Relaxed structures from a DFT study of BF3 adsorbed on hydroxylated monoclinic HfO2(-111), with 2.3 terminal OH and 2.3 bridging OH per nm²

They can include metastable forms and reference structures, such as a clean host or a free molecule. Learned potentials proposed many of the starting structures, and made any amorphous part.

A slab (BF3H12Hf36O78), relaxed in r2SCAN+rVV10 with the first 45 atoms held:
130
Lattice="11.8704 0 0 -4.9449 11.0328 0 0 0 28" pbc="T T F"
H 5.751 0.775 5.004
H 0.148 4.439 5
H 6.411 8.122 5.001
O 6.536 0.742 5.556
O 0.933 4.409 5.553
O 7.196 8.091 5.554
H 7.313 2.317 5.789
H 1.708 5.995 5.787
H -3.897 9.674 5.787
O 7.827 3.063 6.194
O 2.221 6.74 6.193
O -3.384 10.418 6.194
O 10.59 0.437 6.717
O 4.985 4.115 6.717
O -0.62 7.793 6.717
O 4.18 0.523 6.891
O -1.425 4.201 6.891
O 4.84 7.878 6.891
O 1.743 1.992 7.309
Hf 9.5 2.307 7.263
O 8.008 5.67 7.308
Hf 3.895 5.984 7.263
O 2.403 9.348 7.307
Hf -1.71 9.662 7.263
Hf 6.26 0.164 7.485
O 8.253 0.694 7.528
Hf 3.756 2.563 7.468
Hf 0.655 3.841 7.484
O 2.648 4.372 7.528
Hf -1.849 6.241 7.467
Hf 6.92 7.519 7.484
O -2.957 8.05 7.527
Hf 4.416 9.918 7.467
Hf 0.508 0.409 7.787
Hf 6.774 4.087 7.787
Hf 1.168 7.764 7.787
O 5.817 2.115 8.188
O 0.213 5.793 8.187
O 6.478 9.47 8.187
O -0.555 2.245 8.378
O 5.71 5.923 8.378
O 0.104 9.6 8.378
O 8.502 3.201 8.729
O 2.897 6.879 8.728
O -2.708 10.556 8.728
O 3.698 2.77 9.431
O -1.905 6.442 9.434
O 4.362 10.121 9.436
O 6.612 0.143 9.789
O 1.009 3.827 9.784
O 7.276 7.517 9.796
O 0.205 0.29 9.941
O 6.469 3.982 9.943
O 0.862 7.654 9.937
Hf 5.493 1.982 10.295
Hf -0.109 5.651 10.293
Hf 6.145 9.333 10.293
Hf -0.268 2.276 10.547
Hf 0.387 9.629 10.546
O 4.222 0.412 10.605
O -1.378 4.089 10.612
Hf 5.998 5.963 10.578
O 4.88 7.771 10.603
O 9.63 1.673 10.682
O 4.028 5.364 10.699
O -1.6 9.034 10.677
Hf -2.694 10.858 10.742
Hf 8.511 3.497 10.754
Hf 2.909 7.176 10.755
Hf 8.359 0.118 10.985
Hf 2.757 3.798 10.983
Hf -2.848 7.457 10.985
O 1.768 1.793 11.343
O 8.042 5.473 11.349
O 2.421 9.149 11.355
O 7.239 1.953 11.49
O 1.636 5.634 11.498
O -3.985 9.307 11.549
O 4.539 2.996 11.838
O -1.054 6.678 11.843
O 5.212 10.328 11.866
O -0.283 2.534 12.574
O 6.026 6.292 12.6
O 0.354 9.871 12.578
O 8.81 3.52 12.92
O 3.203 7.217 12.943
O -2.398 10.882 12.902
O 2.403 3.644 13.07
O -3.166 7.345 13.093
O 3.077 11.027 13.066
Hf 1.474 1.695 13.504
Hf 7.727 5.353 13.521
Hf 2.12 9.041 13.507
O 5.594 1.373 13.715
O -0.004 5.064 13.726
Hf -3.614 9.305 13.716
Hf 7.588 1.922 13.801
Hf 4.49 3.208 13.802
Hf 1.997 5.6 13.798
Hf -1.101 6.872 13.806
Hf 5.149 10.588 13.824
O 6.297 8.77 13.934
O 0.255 0.102 13.978
Hf -1.258 3.47 14.038
O 6.504 3.747 13.951
O 0.895 7.449 14.003
Hf -0.595 10.835 14.041
Hf 4.979 7.169 14.121
O 4.06 5.208 14.307
O 9.665 1.566 14.41
O -1.599 8.932 14.443
O 3.905 9.069 14.536
O 3.262 1.653 14.569
O -2.326 5.332 14.567
O 0.426 2.716 15.094
O 6.736 6.275 15.08
O 1.065 10.068 15.098
H 0.944 3.457 15.505
H 1.583 10.815 15.504
O 7.283 1.324 15.716
O 1.727 5.024 15.719
O -3.687 9.033 15.937
H -2.772 8.844 16.189
H 8.03 1.32 16.32
H 2.493 5.023 16.301
F 4.932 7.038 16.261
B 6.274 6.27 16.421
H 7.616 8.386 16.417
F 5.996 5.072 16.982
F 7.027 7.098 17.261

A slab (BF3H12Hf36O78), relaxed in r2SCAN+rVV10 with the first 45 atoms held:
130
Lattice="11.8704 0 0 -4.9449 11.0328 0 0 0 28" pbc="T T F"
H 5.751 0.775 5.004
H 0.148 4.439 5
H 6.411 8.122 5.001
O 6.536 0.742 5.556
O 0.933 4.409 5.553
O 7.196 8.091 5.554
H 7.313 2.317 5.789
H 1.708 5.995 5.787
H -3.897 9.674 5.787
O 7.827 3.063 6.194
O 2.221 6.74 6.193
O -3.384 10.418 6.194
O 10.59 0.437 6.717
O 4.985 4.115 6.717
O -0.62 7.793 6.717
O 4.18 0.523 6.891
O -1.425 4.201 6.891
O 4.84 7.878 6.891
O 1.743 1.992 7.309
Hf 9.5 2.307 7.263
O 8.008 5.67 7.308
Hf 3.895 5.984 7.263
O 2.403 9.348 7.307
Hf -1.71 9.662 7.263
Hf 6.26 0.164 7.485
O 8.253 0.694 7.528
Hf 3.756 2.563 7.468
Hf 0.655 3.841 7.484
O 2.648 4.372 7.528
Hf -1.849 6.241 7.467
Hf 6.92 7.519 7.484
O -2.957 8.05 7.527
Hf 4.416 9.918 7.467
Hf 0.508 0.409 7.787
Hf 6.774 4.087 7.787
Hf 1.168 7.764 7.787
O 5.817 2.115 8.188
O 0.213 5.793 8.187
O 6.478 9.47 8.187
O -0.555 2.245 8.378
O 5.71 5.923 8.378
O 0.104 9.6 8.378
O 8.502 3.201 8.729
O 2.897 6.879 8.728
O -2.708 10.556 8.728
O 3.703 2.773 9.434
O -1.914 6.431 9.436
O 4.362 10.126 9.433
O 6.617 0.158 9.791
O 1.005 3.823 9.788
O 7.274 7.5 9.785
O 0.203 0.295 9.94
O 6.467 3.976 9.934
O 0.866 7.655 9.939
Hf 5.491 1.984 10.299
Hf -0.119 5.659 10.306
Hf 6.154 9.328 10.295
Hf 5.989 5.956 10.531
Hf 0.396 9.635 10.542
O 4.226 0.413 10.605
Hf -0.262 2.273 10.556
O -1.373 4.085 10.637
O 4.879 7.768 10.611
O 9.631 1.685 10.684
O 4.013 5.359 10.673
O -1.58 9.031 10.669
Hf -2.695 10.841 10.745
Hf 8.523 3.497 10.755
Hf 2.9 7.17 10.754
Hf 8.365 0.121 10.983
Hf 2.749 3.797 10.987
Hf -2.84 7.468 10.991
O 1.78 1.79 11.334
O 2.437 9.154 11.345
O 8.013 5.466 11.351
O 7.252 1.972 11.51
O 1.621 5.623 11.508
O -3.969 9.295 11.503
O 4.536 3.002 11.847
O 5.212 10.357 11.842
O -1.051 6.686 11.856
O -0.271 2.481 12.606
O 5.962 6.218 12.569
O 0.39 9.906 12.565
O 3.179 7.209 12.924
O -2.397 10.867 12.905
O 8.844 3.578 12.978
O 2.392 3.64 13.09
O -3.171 7.315 13.086
O 3.087 11.016 13.077
Hf 1.504 1.641 13.482
Hf 7.648 5.37 13.479
Hf 2.138 9.05 13.495
O 5.614 1.391 13.724
O 6.249 8.723 13.725
Hf 7.598 1.93 13.808
Hf 4.48 3.208 13.81
O -0.099 5.065 13.796
Hf 1.967 5.593 13.816
Hf -1.086 6.96 13.844
Hf -3.626 9.266 13.806
Hf 5.162 10.547 13.806
O 0.887 7.467 13.932
O 0.252 0.062 13.999
O 6.493 3.769 13.971
Hf -0.585 10.836 14.033
Hf -1.224 3.383 14.104
Hf 4.97 7.146 14.05
O 4.049 5.218 14.321
O 9.669 1.528 14.407
O -1.542 8.948 14.385
O 3.282 1.64 14.563
O 3.922 9.016 14.571
O 9.361 5.409 14.73
O 0.517 2.618 15.084
O 6.633 6.377 15.086
O 1.084 10.066 15.09
H 7.164 7.103 15.514
H 1.596 10.804 15.51
H 1 3.279 15.609
O 7.298 1.367 15.727
O 7.975 8.622 15.709
O 1.801 5.302 15.772
B -2.062 5.417 16.095
F -1.024 6.444 16.121
H 8.056 1.359 16.317
F -1.399 4.126 16.264
H 1.014 5.574 16.253
H -3.141 8.563 16.302
F 8.903 5.624 17.061
